Relaxed structures: Pm-3m VRh3(100) on I4/mcm BaTe2(101)

6 cells of VRh3(100) on 2 of BaTe2(101), with [010] along [010]; the film is strained by +1.6% and −4.4% in the plane and +1.6% along its normal. The learned potential PET-MAD placed the film on the substrate, for up to three pairs of terminations. DFT then relaxed up to 6 Å on each side of the interface, with the rest of the substrate held and the rest of the film rigid, and the same atoms of each slab alone.

The interface (16 Ba, 72 Rh, 32 Te and 24 V atoms), relaxed in r2SCAN+rVV10:
144
Lattice="3.8305 6.1039 0 -9.7266 6.1039 0 0 0 50.4" pbc="T T F"
Te -2.625 5.856 7.064
Te -5.573 11.96 7.064
Ba -2.439 2.072 7.792
Ba -5.387 8.176 7.792
Te -5.016 4.545 8.211
Te 1.762 4.545 8.211
Te -0.224 3.308 10.058
Te -3.172 9.412 10.058
Ba -9.409 5.922 10.53
Ba -2.631 5.922 10.53
Te -6.034 6.913 11.173
Te 0.745 6.913 11.173
Te -3.098 3.11 12.763
Te -6.047 9.214 12.763
Ba -6.488 4.071 13.397
Ba 0.291 4.071 13.397
Te -8.828 6.705 14.031
Te -2.049 6.705 14.031
Te -4.148 5.691 15.569
Te 2.631 5.691 15.569
Ba -3.54 2.221 16.203
Ba -6.488 8.325 16.203
Te -0.15 3.183 16.837
Te -3.098 9.287 16.837
Te -6.929 5.514 18.374
Te -0.15 5.514 18.374
Ba -0.592 0.371 19.008
Ba -3.54 6.475 19.008
Te -2.931 3.005 19.642
Te -5.879 9.109 19.642
Te -7.979 8.095 21.179
Te -1.2 8.095 21.179
Ba -7.37 4.625 21.813
Ba -0.592 4.625 21.813
Te -3.981 5.587 22.448
Te 2.798 5.587 22.448
Te -1.029 1.857 23.985
Te -3.954 7.983 23.966
Ba -0.649 8.764 24.415
Ba -7.357 8.61 24.566
Te -0.594 5.328 25.181
Te -6.837 5.173 25.262
Ba -3.64 5.906 26.812
Ba 2.012 6.427 27.049
Te -0.287 3.418 28.219
Te -6.608 7.462 28.19
Te -1.386 8.475 28.164
Te -4.881 10.53 28.176
Rh -4.291 4.076 29.996
Rh 0.827 5.08 30.022
Rh -7.676 5.956 30.037
Rh -2.584 6.832 30.001
Rh -1.261 1.761 30.075
Rh -5.767 9.015 30.109
V 1.379 2.402 30.225
V -1.841 4.411 30.23
V -5.069 6.463 30.241
V 0.078 7.476 30.244
V -3.153 9.495 30.18
V 3.296 5.433 30.274
Rh -0.217 3.414 31.913
Rh -6.045 4.918 31.944
Rh -1.544 8.501 31.872
Rh 0.449 0.877 31.977
Rh -2.799 2.908 31.988
Rh 2.35 3.904 31.989
Rh -0.883 5.954 31.974
Rh -6.708 7.462 31.971
Rh -4.113 8.002 31.956
Rh -4.775 10.537 31.961
Rh -3.468 5.456 32.051
Rh 1.696 6.451 32.07
Rh -1.162 1.908 33.909
Rh -4.442 3.894 33.895
Rh 0.717 4.907 33.911
Rh -7.657 5.946 33.908
Rh -2.487 7.002 33.898
Rh -5.74 9.001 33.902
V 1.414 2.379 33.986
V -1.869 4.446 33.977
V 3.305 5.452 33.978
V -5.068 6.452 33.965
V 0.098 7.461 33.976
V -3.178 9.52 33.982
Rh 0.444 0.866 35.822
Rh -2.798 2.9 35.822
Rh -0.22 3.409 35.822
Rh 2.359 3.918 35.822
Rh -6.04 4.935 35.822
Rh -3.462 5.444 35.822
Rh -0.883 5.952 35.822
Rh 1.696 6.461 35.822
Rh -6.704 7.478 35.822
Rh -4.125 7.987 35.822
Rh -1.547 8.495 35.822
Rh -4.789 10.53 35.822
Rh -1.177 1.883 37.737
V 1.401 2.392 37.737
Rh -4.419 3.918 37.737
V -1.841 4.426 37.737
Rh 0.738 4.935 37.737
V 3.317 5.444 37.737
Rh -7.662 5.952 37.737
V -5.083 6.461 37.737
Rh -2.504 6.97 37.737
V 0.074 7.478 37.737
Rh -5.746 9.004 37.737
V -3.168 9.513 37.737
Rh 0.443 0.864 39.603
Rh -2.799 2.899 39.603
Rh -0.22 3.408 39.621
Rh 2.358 3.916 39.603
Rh -6.041 4.933 39.603
Rh -3.462 5.443 39.621
Rh -0.884 5.951 39.603
Rh 1.696 6.46 39.621
Rh -6.704 7.477 39.621
Rh -4.126 7.985 39.603
Rh -1.547 8.495 39.621
Rh -4.789 10.529 39.621
Rh -1.177 1.882 41.523
Rh -4.419 3.917 41.523
Rh 0.738 4.934 41.523
Rh -7.661 5.951 41.523
Rh -2.504 6.968 41.523
Rh -5.746 9.003 41.523
V 1.406 2.389 41.603
V -1.836 4.424 41.603
V 3.321 5.441 41.603
V -5.078 6.458 41.603
V 0.079 7.476 41.603
V -3.163 9.51 41.603
Rh 0.447 0.865 43.31
Rh -2.795 2.899 43.31
Rh 2.363 3.917 43.31
Rh -6.037 4.934 43.31
Rh -0.879 5.951 43.31
Rh -4.122 7.986 43.31
Rh -0.216 3.406 43.363
Rh -3.458 5.441 43.363
Rh 1.7 6.458 43.363
Rh -6.7 7.476 43.363
Rh -1.543 8.493 43.363
Rh -4.785 10.527 43.363

The strained slab of Pm-3m VRh3(100) alone (72 Rh and 24 V atoms), relaxed in r2SCAN+rVV10:
96
Lattice="3.8305 6.1039 0 -9.7266 6.1039 0 0 0 26.88" pbc="T T F"
Rh -1.272 1.947 6.764
Rh -4.524 3.965 6.765
Rh 0.636 4.991 6.764
Rh -7.758 6.014 6.765
Rh -2.595 7.04 6.765
Rh -5.845 9.061 6.764
V 1.437 2.367 7.011
V -1.803 4.402 7.011
V 3.356 5.419 7.011
V -5.045 6.436 7.011
V 0.11 7.454 7.011
V -3.132 9.489 7.011
Rh 0.429 0.873 8.728
Rh -2.814 2.908 8.727
Rh -0.227 3.412 8.685
Rh 2.344 3.926 8.726
Rh -6.055 4.944 8.727
Rh -3.468 5.446 8.673
Rh -0.898 5.961 8.728
Rh 1.689 6.463 8.677
Rh -6.711 7.481 8.682
Rh -4.141 7.994 8.728
Rh -1.554 8.498 8.691
Rh -4.796 10.533 8.68
Rh -1.183 1.884 10.639
Rh -4.423 3.921 10.64
Rh 0.734 4.937 10.639
Rh -7.667 5.953 10.639
Rh -2.511 6.969 10.64
Rh -5.752 9.006 10.639
V 1.398 2.393 10.71
V -1.844 4.427 10.711
V 3.313 5.445 10.71
V -5.088 6.463 10.71
V 0.069 7.48 10.71
V -3.171 9.513 10.71
Rh 0.436 0.869 12.553
Rh -2.807 2.904 12.553
Rh -0.228 3.412 12.553
Rh 2.351 3.921 12.553
Rh -6.049 4.938 12.553
Rh -3.47 5.447 12.553
Rh -0.891 5.956 12.553
Rh 1.687 6.464 12.553
Rh -6.712 7.482 12.553
Rh -4.134 7.99 12.553
Rh -1.555 8.499 12.553
Rh -4.797 10.534 12.553
Rh -1.185 1.886 14.468
V 1.393 2.395 14.468
Rh -4.428 3.921 14.468
V -1.849 4.43 14.468
Rh 0.73 4.938 14.468
V 3.308 5.447 14.468
Rh -7.67 5.956 14.468
V -5.091 6.464 14.468
Rh -2.513 6.973 14.468
V 0.066 7.482 14.468
Rh -5.755 9.008 14.468
V -3.176 9.516 14.468
Rh 0.435 0.868 16.333
Rh -2.807 2.902 16.333
Rh 2.35 3.92 16.333
Rh -6.05 4.937 16.333
Rh -0.892 5.954 16.333
Rh -4.134 7.989 16.333
Rh -0.228 3.412 16.351
Rh -3.47 5.446 16.351
Rh 1.687 6.463 16.351
Rh -6.712 7.481 16.351
Rh -1.555 8.498 16.351
Rh -4.797 10.533 16.351
Rh -1.185 1.885 18.253
V 1.398 2.393 18.333
Rh -4.428 3.92 18.253
V -1.844 4.427 18.333
Rh 0.73 4.937 18.253
V 3.313 5.444 18.333
Rh -7.67 5.955 18.253
V -5.086 6.462 18.333
Rh -2.512 6.972 18.253
V 0.071 7.479 18.333
Rh -5.754 9.007 18.253
V -3.171 9.514 18.333
Rh 0.439 0.868 20.041
Rh -2.803 2.903 20.041
Rh 2.354 3.92 20.041
Rh -6.045 4.937 20.041
Rh -0.888 5.955 20.041
Rh -4.13 7.989 20.041
Rh -0.224 3.41 20.094
Rh -3.466 5.444 20.094
Rh 1.691 6.462 20.094
Rh -6.708 7.479 20.094
Rh -1.551 8.496 20.094
Rh -4.793 10.531 20.094

The interface (16 Ba, 72 Rh, 32 Te and 24 V atoms), relaxed in r2SCAN+rVV10:
144
Lattice="3.8305 6.1039 0 -9.7266 6.1039 0 0 0 50.4" pbc="T T F"
Te -2.625 5.856 7.078
Te -5.573 11.96 7.078
Ba -2.439 2.072 7.806
Ba -5.387 8.176 7.806
Te -5.016 4.545 8.226
Te 1.762 4.545 8.226
Te -0.224 3.308 10.072
Te -3.172 9.412 10.072
Ba -9.409 5.922 10.544
Ba -2.631 5.922 10.544
Te -6.034 6.913 11.187
Te 0.745 6.913 11.187
Te -3.098 3.11 12.777
Te -6.047 9.214 12.777
Ba -6.488 4.071 13.411
Ba 0.291 4.071 13.411
Te -8.828 6.705 14.046
Te -2.049 6.705 14.046
Te -4.148 5.691 15.583
Te 2.631 5.691 15.583
Ba -3.54 2.221 16.217
Ba -6.488 8.325 16.217
Te -0.15 3.183 16.851
Te -3.098 9.287 16.851
Te -6.929 5.514 18.388
Te -0.15 5.514 18.388
Ba -0.592 0.371 19.022
Ba -3.54 6.475 19.022
Te -2.931 3.005 19.656
Te -5.879 9.109 19.656
Te -7.979 8.095 21.193
Te -1.2 8.095 21.193
Ba -7.37 4.625 21.827
Ba -0.592 4.625 21.827
Te -3.981 5.587 22.462
Te 2.798 5.587 22.462
Te -0.973 1.865 24.003
Te -3.944 7.946 24.022
Ba -7.38 8.783 24.416
Ba -0.548 8.656 24.579
Te -7.349 5.351 25.164
Te 0.043 5.192 25.274
Ba 3.245 5.911 26.926
Ba -4.841 6.532 27.165
Te -1.843 4.592 28.126
Te 0.241 7.619 28.145
Te -8.066 8.594 28.102
Te -3.134 9.652 28.154
Rh 0.554 0.972 30.013
Rh -2.697 3.044 30.038
Rh -0.097 3.535 29.976
Rh 2.497 4.085 30.019
Rh -5.92 5.096 30.038
Rh -0.777 6.09 29.969
Rh 1.826 6.601 30.043
Rh -1.449 8.642 30.037
Rh -3.371 5.585 30.084
Rh -6.574 7.612 30.06
Rh -4.026 8.094 30.071
Rh -4.686 10.666 30.053
V -1.055 2.013 31.742
V 0.865 5.064 31.726
V -7.555 6.09 31.737
V -4.315 4.059 31.768
V -2.406 7.11 31.765
V -5.639 9.146 31.755
Rh 1.488 2.548 31.886
Rh -1.686 4.565 31.883
Rh 3.421 5.593 31.886
Rh -4.991 6.589 31.916
Rh 0.166 7.596 31.894
Rh -3.045 9.648 31.914
Rh 0.557 1.005 33.798
Rh -2.687 3.037 33.79
Rh -0.112 3.547 33.804
Rh 2.47 4.054 33.795
Rh -5.935 5.072 33.814
Rh -3.346 5.577 33.794
Rh -0.77 6.089 33.817
Rh 1.807 6.599 33.797
Rh -6.597 7.619 33.805
Rh -4.016 8.127 33.803
Rh -1.431 8.63 33.804
Rh -4.681 10.669 33.805
V -1.066 2.021 35.675
Rh 1.512 2.529 35.675
V -4.309 4.055 35.675
Rh -1.73 4.564 35.675
V 0.849 5.072 35.675
Rh 3.428 5.581 35.675
V -7.551 6.09 35.675
Rh -4.972 6.598 35.675
V -2.393 7.107 35.675
Rh 0.185 7.616 35.675
V -5.636 9.142 35.675
Rh -3.057 9.65 35.675
Rh 0.555 1.003 37.59
Rh -2.687 3.038 37.59
Rh -0.109 3.546 37.59
Rh 2.47 4.055 37.59
Rh -5.93 5.072 37.59
Rh -3.351 5.581 37.59
Rh -0.772 6.09 37.59
Rh 1.807 6.598 37.59
Rh -6.593 7.616 37.59
Rh -4.014 8.124 37.59
Rh -1.436 8.633 37.59
Rh -4.678 10.668 37.59
V -1.066 2.023 39.424
V -4.308 4.058 39.424
V 0.85 5.075 39.424
V -7.55 6.092 39.424
V -2.393 7.11 39.424
V -5.635 9.144 39.424
Rh 1.513 2.528 39.503
Rh -1.729 4.562 39.503
Rh 3.428 5.58 39.503
Rh -4.971 6.597 39.503
Rh 0.186 7.614 39.503
Rh -3.056 9.649 39.503
Rh 0.555 1.002 41.44
Rh -2.687 3.036 41.44
Rh -0.109 3.545 41.405
Rh 2.471 4.054 41.44
Rh -5.929 5.071 41.44
Rh -3.351 5.579 41.405
Rh -0.771 6.088 41.44
Rh 1.806 6.597 41.405
Rh -6.593 7.614 41.405
Rh -4.014 8.123 41.44
Rh -1.436 8.631 41.405
Rh -4.678 10.666 41.405
V -1.061 2.024 43.156
V -4.303 4.058 43.156
V 0.854 5.076 43.156
V -7.545 6.093 43.156
V -2.388 7.11 43.156
V -5.63 9.145 43.156
Rh 1.507 2.529 43.353
Rh -1.735 4.564 43.353
Rh 3.423 5.581 43.353
Rh -4.977 6.598 43.353
Rh 0.18 7.616 43.353
Rh -3.062 9.65 43.353

The strained slab of Pm-3m VRh3(100) alone (72 Rh and 24 V atoms), relaxed in r2SCAN+rVV10:
96
Lattice="3.8305 6.1039 0 -9.7266 6.1039 0 0 0 26.88" pbc="T T F"
Rh 0.551 1.008 6.771
Rh -2.691 3.042 6.771
Rh -0.112 3.551 6.826
Rh 2.467 4.06 6.771
Rh -5.933 5.077 6.771
Rh -3.354 5.585 6.826
Rh -0.776 6.094 6.771
Rh 1.803 6.603 6.826
Rh -6.597 7.62 6.826
Rh -4.018 8.129 6.771
Rh -1.439 8.637 6.826
Rh -4.681 10.672 6.826
V -1.07 2.025 8.515
V -4.312 4.059 8.515
V 0.846 5.077 8.515
V -7.554 6.094 8.515
V -2.397 7.112 8.515
V -5.639 9.146 8.515
Rh 1.508 2.534 8.626
Rh -1.734 4.569 8.626
Rh 3.423 5.586 8.626
Rh -4.976 6.603 8.626
Rh 0.181 7.62 8.626
Rh -3.061 9.655 8.626
Rh 0.551 1.008 10.523
Rh -2.691 3.043 10.523
Rh -0.113 3.551 10.531
Rh 2.466 4.06 10.523
Rh -5.934 5.077 10.523
Rh -3.355 5.586 10.531
Rh -0.776 6.095 10.523
Rh 1.802 6.603 10.531
Rh -6.597 7.621 10.531
Rh -4.018 8.129 10.523
Rh -1.44 8.638 10.531
Rh -4.682 10.673 10.531
V -1.071 2.026 12.413
Rh 1.508 2.534 12.413
V -4.313 4.06 12.413
Rh -1.734 4.569 12.413
V 0.845 5.077 12.413
Rh 3.423 5.586 12.413
V -7.555 6.095 12.413
Rh -4.976 6.603 12.413
V -2.398 7.112 12.413
Rh 0.181 7.621 12.413
V -5.64 9.147 12.413
Rh -3.061 9.655 12.413
Rh 0.55 1.008 14.328
Rh -2.692 3.043 14.328
Rh -0.113 3.551 14.328
Rh 2.466 4.06 14.328
Rh -5.934 5.077 14.328
Rh -3.355 5.586 14.328
Rh -0.777 6.095 14.328
Rh 1.802 6.603 14.328
Rh -6.597 7.621 14.328
Rh -4.019 8.129 14.328
Rh -1.44 8.638 14.328
Rh -4.682 10.673 14.328
V -1.07 2.028 16.162
Rh 1.509 2.533 16.241
V -4.312 4.062 16.162
Rh -1.733 4.567 16.241
V 0.845 5.08 16.162
Rh 3.424 5.585 16.241
V -7.554 6.097 16.162
Rh -4.976 6.602 16.241
V -2.397 7.114 16.162
Rh 0.182 7.619 16.241
V -5.639 9.149 16.162
Rh -3.06 9.654 16.241
Rh -0.113 3.55 18.143
Rh -3.356 5.584 18.143
Rh 1.802 6.602 18.143
Rh -6.598 7.619 18.143
Rh -1.44 8.636 18.143
Rh -4.683 10.671 18.143
Rh 0.551 1.006 18.178
Rh -2.691 3.041 18.178
Rh 2.466 4.059 18.178
Rh -5.933 5.076 18.178
Rh -0.776 6.093 18.178
Rh -4.018 8.128 18.178
V -1.065 2.029 19.894
V -4.308 4.063 19.894
V 0.85 5.081 19.894
V -7.55 6.098 19.894
V -2.392 7.115 19.894
V -5.634 9.15 19.894
Rh 1.503 2.534 20.091
Rh -1.739 4.569 20.091
Rh 3.418 5.586 20.091
Rh -4.981 6.603 20.091
Rh 0.176 7.621 20.091
Rh -3.066 9.655 20.091
